Relaxed structures from a DFT study of these cases:
- a 2-atom Cu cluster on bare NiAl(110)
- a single Cu adatom on bare NiAl(110)
- a 3-atom Cu cluster on bare NiAl(110)
- a 4-atom Cu cluster on bare NiAl(110)
- a 5-atom Cu cluster on bare NiAl(110)
- a 6-atom Cu cluster on bare NiAl(110)

They can include metastable forms and reference structures, such as a clean host or a free molecule. Learned potentials proposed many of the starting structures, and made any amorphous part.

A slab (Al32Cu6Ni32), relaxed in r2SCAN+rVV10 with the first 32 atoms held:
70
Lattice="11.4299 0 0 -5.7149 8.0822 0 0 0 24.6" pbc="T T F"
Al 1.429 0 2
Al 4.286 0 2
Al 7.144 0 2
Al 10.001 0 2
Ni 0 2.021 2
Ni 2.858 2.021 2
Ni 5.715 2.021 2
Ni 8.572 2.021 2
Al -1.429 4.041 2
Al 1.429 4.041 2
Al 4.286 4.041 2
Al 7.144 4.041 2
Ni -2.858 6.062 2
Ni 0 6.062 2
Ni 2.858 6.062 2
Ni 5.715 6.062 2
Ni 0 0 4.021
Ni 2.858 0 4.021
Ni 5.715 0 4.021
Ni 8.572 0 4.021
Al -1.429 2.021 4.021
Al 1.429 2.021 4.021
Al 4.286 2.021 4.021
Al 7.144 2.021 4.021
Ni -2.858 4.041 4.021
Ni 0 4.041 4.021
Ni 2.858 4.041 4.021
Ni 5.715 4.041 4.021
Al -4.286 6.062 4.021
Al -1.429 6.062 4.021
Al 1.429 6.062 4.021
Al 4.286 6.062 4.021
Al 7.173 0.006 6.03
Ni 0.017 2.021 6.012
Ni 2.831 2.021 6.033
Ni 8.626 2.021 6.026
Al 4.254 4.047 6.015
Al 7.174 4.036 6.03
Al -1.416 4.052 6.042
Al 1.419 4.055 6.022
Ni 5.717 6.042 6.047
Ni -2.861 6.056 6.041
Ni 0.002 6.082 6.046
Ni 2.855 6.069 6.041
Al -4.295 8.069 6.023
Al -1.461 8.077 6.014
Al 4.3 8.073 6.041
Ni 5.66 2.021 6.059
Ni 5.692 4.048 7.89
Ni 0.03 4.063 7.948
Ni -5.685 8.062 7.947
Ni -0.025 8.074 7.889
Ni 8.655 0.04 8.022
Al 7.128 2.02 7.953
Ni -2.776 4.002 8.024
Ni 2.797 4.059 7.959
Ni -2.916 8.067 7.96
Al -1.332 2.021 8.127
Al 4.199 2.022 8.129
Al 1.424 2.021 8.152
Al -1.443 6.046 8.155
Al -4.269 6.057 8.166
Al 1.447 6.069 8.168
Al 4.273 6.079 8.155
Cu 4.377 0.083 9.81
Cu 4.373 3.967 9.809
Cu 7.041 4.072 9.83
Cu 1.329 8.066 9.827
Cu 8.396 2.029 9.921
Cu 5.834 2.027 10.096

A slab (Al32Cu6Ni32), relaxed in r2SCAN+rVV10 with the first 32 atoms held:
70
Lattice="11.4299 0 0 -5.7149 8.0822 0 0 0 24.6" pbc="T T F"
Al 1.429 0 2
Al 4.286 0 2
Al 7.144 0 2
Al 10.001 0 2
Ni 0 2.021 2
Ni 2.858 2.021 2
Ni 5.715 2.021 2
Ni 8.572 2.021 2
Al -1.429 4.041 2
Al 1.429 4.041 2
Al 4.286 4.041 2
Al 7.144 4.041 2
Ni -2.858 6.062 2
Ni 0 6.062 2
Ni 2.858 6.062 2
Ni 5.715 6.062 2
Ni 0 0 4.021
Ni 2.858 0 4.021
Ni 5.715 0 4.021
Ni 8.572 0 4.021
Al -1.429 2.021 4.021
Al 1.429 2.021 4.021
Al 4.286 2.021 4.021
Al 7.144 2.021 4.021
Ni -2.858 4.041 4.021
Ni 0 4.041 4.021
Ni 2.858 4.041 4.021
Ni 5.715 4.041 4.021
Al -4.286 6.062 4.021
Al -1.429 6.062 4.021
Al 1.429 6.062 4.021
Al 4.286 6.062 4.021
Al 1.454 0.017 6.032
Al 4.289 0.021 6.021
Al 7.127 0.003 6.037
Ni 5.714 2.042 6.042
Al -1.443 4.016 6.015
Al 1.398 4.025 6.028
Al 4.321 4.056 6.032
Ni 2.818 6.049 6.018
Ni -2.828 6.063 5.989
Ni -0.035 6.053 6.002
Ni 5.753 6.078 6.01
Ni -0.014 1.995 6.055
Ni 8.572 1.988 6.059
Ni 2.871 2.051 6.05
Al 7.15 4.037 6.056
Al 4.281 8.074 6.068
Ni 2.919 0.042 7.945
Ni 5.658 0.037 7.947
Ni -2.813 4.007 7.95
Ni 2.87 4.031 7.907
Ni -0.092 4.001 7.955
Al -4.152 6.06 8.042
Al 1.305 6.063 8.03
Al 4.263 6.086 7.972
Ni -5.607 8.043 7.996
Ni 2.763 8.075 8.027
Al 7.131 2.039 8.143
Ni 5.759 4.094 8.058
Al -1.43 6.064 8.144
Al 1.42 2.019 8.156
Al 10.004 1.969 8.198
Al 4.304 2.065 8.199
Cu 1.488 4.204 9.781
Cu 4.091 4.314 9.93
Cu 5.78 6.052 9.859
Cu 2.689 6.351 9.921
Cu 4.371 8.04 9.896
Cu 4.254 6.157 11.621

A slab (Al32Cu6Ni32), relaxed in RPBE with the first 32 atoms held:
70
Lattice="11.4299 0 0 -5.7149 8.0822 0 0 0 24.6" pbc="T T F"
Al 1.429 0 2
Al 4.286 0 2
Al 7.144 0 2
Al 10.001 0 2
Ni 0 2.021 2
Ni 2.858 2.021 2
Ni 5.715 2.021 2
Ni 8.572 2.021 2
Al -1.429 4.041 2
Al 1.429 4.041 2
Al 4.286 4.041 2
Al 7.144 4.041 2
Ni -2.858 6.062 2
Ni 0 6.062 2
Ni 2.858 6.062 2
Ni 5.715 6.062 2
Ni 0 0 4.021
Ni 2.858 0 4.021
Ni 5.715 0 4.021
Ni 8.572 0 4.021
Al -1.429 2.021 4.021
Al 1.429 2.021 4.021
Al 4.286 2.021 4.021
Al 7.144 2.021 4.021
Ni -2.858 4.041 4.021
Ni 0 4.041 4.021
Ni 2.858 4.041 4.021
Ni 5.715 4.041 4.021
Al -4.286 6.062 4.021
Al -1.429 6.062 4.021
Al 1.429 6.062 4.021
Al 4.286 6.062 4.021
Al 10.001 0.011 6.141
Ni 0.041 2.025 6.13
Ni 2.871 2.027 6.091
Ni 5.702 2.027 6.09
Ni 8.531 2.025 6.131
Al -1.429 4.037 6.059
Al 1.45 4.053 6.097
Al 4.286 4.054 6.106
Al 7.122 4.053 6.098
Ni -2.859 6.058 6.107
Ni 0.001 6.058 6.107
Ni 2.861 6.08 6.12
Ni 5.712 6.08 6.12
Al -4.275 8.08 6.111
Al -1.429 8.078 6.102
Al 1.418 8.08 6.111
Ni -2.837 4.062 8.041
Ni -0.021 4.062 8.041
Al 10.001 2.009 8.134
Ni 2.884 4.056 8.111
Ni 5.689 4.056 8.111
Ni -2.819 8.068 8.092
Ni -0.039 8.068 8.092
Ni 0.09 0.024 8.159
Ni 8.482 0.024 8.16
Al 1.509 2.014 8.28
Al 4.286 2.024 8.298
Al 7.064 2.014 8.28
Al -4.286 6.069 8.31
Al -1.429 6.075 8.333
Al 1.429 6.069 8.31
Al 4.286 6.056 8.276
Cu 1.268 3.927 10.041
Cu 7.304 3.927 10.041
Cu -1.429 3.932 10.093
Cu 4.286 7.818 10.07
Cu -0.106 1.805 10.252
Cu 8.679 1.805 10.252

A slab (Al32Cu6Ni32), relaxed in RPBE with the first 32 atoms held:
70
Lattice="11.4299 0 0 -5.7149 8.0822 0 0 0 24.6" pbc="T T F"
Al 1.429 0 2
Al 4.286 0 2
Al 7.144 0 2
Al 10.001 0 2
Ni 0 2.021 2
Ni 2.858 2.021 2
Ni 5.715 2.021 2
Ni 8.572 2.021 2
Al -1.429 4.041 2
Al 1.429 4.041 2
Al 4.286 4.041 2
Al 7.144 4.041 2
Ni -2.858 6.062 2
Ni 0 6.062 2
Ni 2.858 6.062 2
Ni 5.715 6.062 2
Ni 0 0 4.021
Ni 2.858 0 4.021
Ni 5.715 0 4.021
Ni 8.572 0 4.021
Al -1.429 2.021 4.021
Al 1.429 2.021 4.021
Al 4.286 2.021 4.021
Al 7.144 2.021 4.021
Ni -2.858 4.041 4.021
Ni 0 4.041 4.021
Ni 2.858 4.041 4.021
Ni 5.715 4.041 4.021
Al -4.286 6.062 4.021
Al -1.429 6.062 4.021
Al 1.429 6.062 4.021
Al 4.286 6.062 4.021
Al 1.45 0.017 6.111
Al 4.29 0.017 6.101
Al 7.132 0 6.12
Ni -0.014 1.999 6.125
Ni 2.873 2.048 6.122
Ni 5.714 2.036 6.105
Ni 8.57 1.99 6.127
Al -1.445 4.019 6.09
Al 1.405 4.025 6.103
Al 7.146 4.036 6.137
Al 4.318 4.055 6.116
Ni 2.827 6.048 6.096
Ni -2.835 6.064 6.051
Ni -0.026 6.052 6.072
Ni 5.746 6.077 6.081
Al 4.28 8.071 6.147
Ni 2.916 0.041 8.094
Ni 5.664 0.033 8.1
Ni -2.816 4.008 8.099
Ni -0.09 4.004 8.089
Ni 2.867 4.033 8.064
Al 4.268 6.087 8.14
Ni -5.619 8.052 8.146
Ni 5.758 4.087 8.22
Al -4.162 6.061 8.178
Al 1.32 6.058 8.182
Ni 2.773 8.079 8.187
Al 1.422 2.019 8.304
Al 7.129 2.038 8.292
Al 10.002 1.975 8.349
Al -1.43 6.065 8.294
Al 4.306 2.059 8.359
Cu 1.453 4.16 10.015
Cu 10.101 0.029 10.149
Cu 5.818 6.062 10.103
Cu 4.091 4.273 10.174
Cu 2.664 6.376 10.176
Cu 4.27 6.175 11.945
